Relaxed structures: I4/mmm WSi2(110) on C2/c LaNbO4(010)

5 cells of WSi2(110) on 3 of LaNbO4(010), with [001] along [102]; the film is strained by +2.9% and −5.0% in the plane and +0.4% along its normal. The learned potential PET-MAD placed the film on the substrate, for up to three pairs of terminations. DFT then relaxed up to 6 Å on each side of the interface, with the rest of the substrate held and the rest of the film rigid, and the same atoms of each slab alone.

The interface (24 La, 24 Nb, 96 O, 60 Si and 30 W atoms), relaxed in r2SCAN+rVV10:
234
Lattice="5.6009 5.5417 0 -9.977 5.5417 0 0 0 50.4" pbc="T T F"
O -5.12 4.471 7.546
O 0.072 4.471 7.546
O -7.044 6.632 7.545
O -1.852 6.632 7.545
O 3.341 6.632 7.545
O -4.712 10.012 7.546
La -3.693 2.777 8.427
La 1.5 2.777 8.427
La -3.284 8.318 8.427
Nb -6.085 5.549 8.655
Nb -0.892 5.549 8.655
Nb 4.3 5.549 8.655
O -0.052 1.27 9.45
O -7.325 4.278 9.448
O -2.132 4.278 9.448
O 3.06 4.278 9.448
O -4.836 6.812 9.45
O 0.356 6.812 9.45
O -4.649 4.208 10.26
O 0.544 4.208 10.26
O -7.513 6.88 10.259
O -2.321 6.88 10.259
O 2.872 6.88 10.259
O -4.241 9.75 10.26
Nb -8.679 5.544 11.018
Nb -3.486 5.544 11.018
Nb 1.706 5.544 11.018
La -1.093 2.775 11.346
La -5.877 8.316 11.346
La -0.684 8.316 11.346
O 0.113 0.822 12.187
O -7.498 4.721 12.189
O -2.306 4.721 12.189
O 2.887 4.721 12.189
O -4.671 6.364 12.187
O 0.521 6.364 12.187
O -2.514 1.942 13.227
O -4.867 3.599 13.227
O 0.325 3.599 13.227
O -7.298 7.484 13.227
O -2.105 7.484 13.227
O -4.459 9.141 13.227
La -6.082 5.542 14.094
La -0.89 5.542 14.094
La 4.303 5.542 14.094
Nb -3.69 2.771 14.394
Nb 1.502 2.771 14.394
Nb -3.282 8.312 14.394
O 0.368 1.461 15.211
O -2.556 4.08 15.211
O 2.637 4.08 15.211
O -4.417 7.003 15.211
O 0.776 7.003 15.211
O -2.147 9.622 15.211
O -2.229 1.461 15.952
O -5.152 4.08 15.952
O 0.041 4.08 15.952
O -7.013 7.003 15.952
O -1.82 7.003 15.952
O -4.744 9.622 15.952
Nb -1.094 2.771 16.769
Nb -5.878 8.312 16.769
Nb -0.686 8.312 16.769
La -8.679 5.542 17.07
La -3.486 5.542 17.07
La 1.706 5.542 17.07
O 0.083 1.942 17.936
O -2.271 3.599 17.936
O 2.922 3.599 17.936
O -4.702 7.484 17.936
O 0.491 7.484 17.936
O -1.863 9.141 17.936
O -4.906 4.713 18.961
O 0.287 4.713 18.961
O -7.259 6.37 18.961
O -2.067 6.37 18.961
O 3.126 6.37 18.961
O -4.497 10.255 18.961
La -3.69 2.771 19.827
La 1.502 2.771 19.827
La -3.282 8.312 19.827
Nb -6.082 5.542 20.128
Nb -0.89 5.542 20.128
Nb 4.303 5.542 20.128
O -0.164 1.31 20.945
O -7.217 4.232 20.945
O -2.025 4.232 20.945
O 3.168 4.232 20.945
O -4.948 6.851 20.945
O 0.245 6.851 20.945
O -4.621 4.232 21.686
O 0.572 4.232 21.686
O -7.544 6.851 21.686
O -2.352 6.851 21.686
O 2.841 6.851 21.686
O -4.213 9.774 21.686
Nb -8.679 5.542 22.503
Nb -3.486 5.542 22.503
Nb 1.706 5.542 22.503
La -1.094 2.771 22.803
La -5.878 8.312 22.803
La -0.686 8.312 22.803
O 0.121 0.829 23.669
O -7.502 4.713 23.669
O -2.309 4.713 23.669
O 2.883 4.713 23.669
O -4.663 6.37 23.669
O 0.53 6.37 23.669
O -2.568 1.941 24.644
O -4.867 3.611 24.705
O 0.352 3.588 24.706
O -7.306 7.497 24.737
O -2.147 7.462 24.67
O -4.455 9.127 24.675
La -0.906 5.517 25.534
La 4.293 5.521 25.544
La -6.085 5.542 25.569
Nb -3.705 2.735 25.87
Nb 1.519 2.803 25.924
Nb -3.323 8.266 25.868
O 0.244 1.519 26.703
O -2.443 3.961 26.716
O 2.715 4.088 26.695
O -4.525 7.009 26.686
O 0.574 7.085 26.674
O -2.046 9.519 26.651
O -2.522 1.458 27.243
O -1.977 6.861 27.322
O -4.6 9.575 27.349
O 0.193 4.046 27.413
O -5.065 4.104 27.44
O -7.155 7.077 27.46
Nb -1.133 2.683 27.97
Nb -0.777 8.269 27.988
Nb -5.843 8.337 28.189
La -8.661 5.531 28.532
La -3.44 5.462 28.609
La 1.662 5.603 28.586
O -0.71 1.219 29.203
O -2.113 8.899 29.253
O -1.734 3.631 29.413
O 3.266 3.93 29.4
O -4.813 7.366 29.398
O 0.149 7.592 29.416
Si -0.658 1.083 30.962
Si -2.187 8.885 31.021
Si -6 5.061 31.445
Si -2.968 1.664 31.521
Si 1.127 2.805 31.478
W -1.24 3.695 31.491
W 3.064 4.645 31.535
Si -1.73 6.271 31.479
W -4.122 7.028 31.537
W 0.237 8.045 31.522
Si -3.653 4.457 31.611
Si 0.672 5.452 31.589
Si -4.479 9.609 31.625
W -8.311 5.875 31.676
Si -6.517 7.655 31.707
Si -2.102 2.74 33.704
Si 4.018 5.676 33.727
Si -0.752 7.197 33.71
Si -3.098 7.914 33.721
W 0.253 2.031 33.84
Si -4.468 3.452 33.776
Si 2.12 3.837 33.756
W -6.822 4.205 33.831
Si -0.239 4.563 33.768
W -2.606 5.328 33.769
Si -4.992 6.07 33.752
W 1.636 6.429 33.773
Si -7.363 6.763 33.84
W -5.477 8.644 33.847
Si -3.613 10.502 33.79
Si -3.032 1.797 36.044
Si 1.192 2.906 36.041
Si -3.548 4.404 36.05
Si -5.907 5.112 36.039
Si 0.688 5.507 36.049
Si -1.669 6.235 36.043
Si -0.681 1.076 36.052
W -1.182 3.664 36.058
W 3.06 4.769 36.063
W -8.283 5.867 36.078
W -4.038 6.972 36.062
Si -6.418 7.726 36.075
W 0.195 8.073 36.054
Si -2.182 8.826 36.052
Si -4.542 9.555 36.062
W 0.26 1.988 38.323
Si -2.11 2.743 38.323
Si -4.474 3.448 38.323
Si 2.126 3.851 38.323
W -6.846 4.205 38.323
Si -0.238 4.556 38.323
W -2.611 5.313 38.323
Si 3.998 5.665 38.323
Si -4.98 6.068 38.323
W 1.625 6.421 38.323
Si -7.344 6.773 38.323
Si -0.745 7.176 38.323
Si -3.108 7.881 38.323
W -5.481 8.638 38.323
Si -3.615 10.501 38.323
W -1.175 3.651 40.535
W 3.061 4.76 40.535
W -8.281 5.868 40.535
W -4.045 6.977 40.535
W 0.19 8.085 40.535
Si -0.681 1.075 40.61
Si -3.033 1.793 40.608
Si 1.203 2.901 40.608
Si -3.552 4.4 40.61
Si -5.903 5.118 40.608
Si 0.684 5.508 40.61
Si -1.668 6.226 40.608
Si -6.423 7.725 40.61
Si -2.187 8.833 40.61
Si -4.538 9.551 40.608
W 0.266 1.986 42.739
W -6.84 4.202 42.739
W -2.604 5.311 42.739
W 1.631 6.419 42.739
W -5.475 8.636 42.739
Si -2.11 2.758 42.924
Si -4.467 3.43 42.919
Si 2.126 3.866 42.924
Si -0.231 4.538 42.919
Si 4.005 5.646 42.919
Si -4.981 6.083 42.924
Si -7.338 6.755 42.919
Si -0.745 7.191 42.924
Si -3.102 7.863 42.919
Si -3.615 10.516 42.924

The strained slab of I4/mmm WSi2(110) alone (60 Si and 30 W atoms), relaxed in r2SCAN+rVV10:
90
Lattice="5.6009 5.5417 0 -9.977 5.5417 0 0 0 25.6" pbc="T T F"
Si -0.753 1.058 7.078
Si -3.083 1.732 7.078
Si 1.152 2.84 7.078
Si -3.623 4.383 7.078
Si -5.954 5.057 7.078
Si 0.612 5.491 7.078
Si -1.718 6.165 7.078
Si -6.494 7.708 7.078
Si -2.258 8.816 7.078
Si -4.589 9.49 7.078
W -1.235 3.611 7.231
W 3 4.72 7.231
W -8.342 5.828 7.231
W -4.106 6.936 7.231
W 0.13 8.045 7.231
W 0.199 1.949 9.417
Si -2.176 2.7 9.361
Si -4.532 3.414 9.361
Si 2.06 3.809 9.361
W -6.907 4.166 9.417
Si -0.296 4.522 9.361
W -2.671 5.274 9.417
Si 3.94 5.631 9.361
Si -5.046 6.025 9.361
W 1.564 6.382 9.417
Si -7.403 6.739 9.361
Si -0.81 7.134 9.361
Si -3.167 7.847 9.361
W -5.542 8.599 9.417
Si -3.681 10.459 9.361
Si -0.741 1.032 11.653
Si -3.097 1.757 11.654
Si 1.139 2.865 11.654
W -1.237 3.611 11.664
Si -3.612 4.357 11.653
W 2.999 4.72 11.664
Si -5.968 5.082 11.654
Si 0.624 5.465 11.653
W -8.343 5.828 11.664
Si -1.732 6.191 11.654
W -4.107 6.936 11.664
Si -6.482 7.682 11.653
W 0.129 8.044 11.664
Si -2.247 8.79 11.653
Si -4.602 9.515 11.654
W 0.198 1.948 13.927
Si -2.172 2.703 13.927
Si -4.536 3.409 13.926
Si 2.064 3.812 13.927
W -6.909 4.165 13.927
Si -0.3 4.517 13.926
W -2.673 5.273 13.927
Si 3.936 5.625 13.926
Si -5.042 6.028 13.927
W 1.563 6.382 13.927
Si -7.406 6.734 13.926
Si -0.807 7.136 13.927
Si -3.17 7.842 13.926
W -5.543 8.598 13.927
Si -3.677 10.461 13.927
W -1.237 3.612 16.139
W 2.999 4.72 16.139
W -8.343 5.829 16.139
W -4.107 6.937 16.139
W 0.128 8.045 16.139
Si -0.744 1.035 16.214
Si -3.095 1.753 16.212
Si 1.141 2.862 16.212
Si -3.614 4.36 16.214
Si -5.965 5.078 16.212
Si 0.622 5.468 16.214
Si -1.73 6.187 16.212
Si -6.485 7.685 16.214
Si -2.249 8.793 16.214
Si -4.6 9.512 16.212
W 0.204 1.946 18.343
W -6.902 4.163 18.343
W -2.666 5.271 18.343
W 1.569 6.38 18.343
W -5.537 8.596 18.343
Si -2.172 2.718 18.528
Si -4.529 3.39 18.522
Si 2.064 3.827 18.528
Si -0.293 4.498 18.522
Si 3.942 5.607 18.522
Si -5.043 6.043 18.528
Si -7.4 6.715 18.522
Si -0.807 7.152 18.528
Si -3.164 7.824 18.522
Si -3.678 10.477 18.528
